Relaxed crystal structures

Ac2Sn2O7 (Fd-3m), relaxed in HSE06:
{"group": "Fd-3m", "origin": 2, "cell": {"a": 10.896}, "sites": [["Ac", "16c", 0, 0, 0], ["Sn", "16d", 0.5, 0.5, 0.5], ["O", "8a", 0.125, 0.125, 0.125], ["O", "48f", 0.4239, 0.125, 0.125]]}

Ac2Si2S7 (P41212), relaxed in HSE06:
{"group": "P4_12_12", "cell": {"a": 8.639, "c": 15.619}, "sites": [["Ac", "8b", 0.8752, 0.3461, 0.1368], ["Si", "8b", 0.9047, 0.1563, 0.63], ["S", "4a", 0.2891, 0.2891, 0], ["S", "8b", 0.0735, 0.9836, 0.6381], ["S", "8b", 0.0586, 0.3337, 0.5785], ["S", "8b", 0.7095, 0.1344, 0.5503]]}

Y2Si2O7 (Pnma), relaxed in HSE06:
{"group": "Pnma", "cell": {"a": 13.695, "b": 8.143, "c": 5.039}, "sites": [["Y", "8d", 0.1257, 0.5093, 0.342], ["Si", "4c", 0.319, 0.25, 0.3792], ["Si", "4c", 0.5399, 0.25, 0.6256], ["O", "8d", 0.2674, 0.0858, 0.4889], ["O", "4c", 0.3451, 0.25, 0.0685], ["O", "4c", 0.4198, 0.25, 0.5635], ["O", "8d", 0.5469, 0.0818, 0.7931], ["O", "4c", 0.5998, 0.25, 0.35]]}
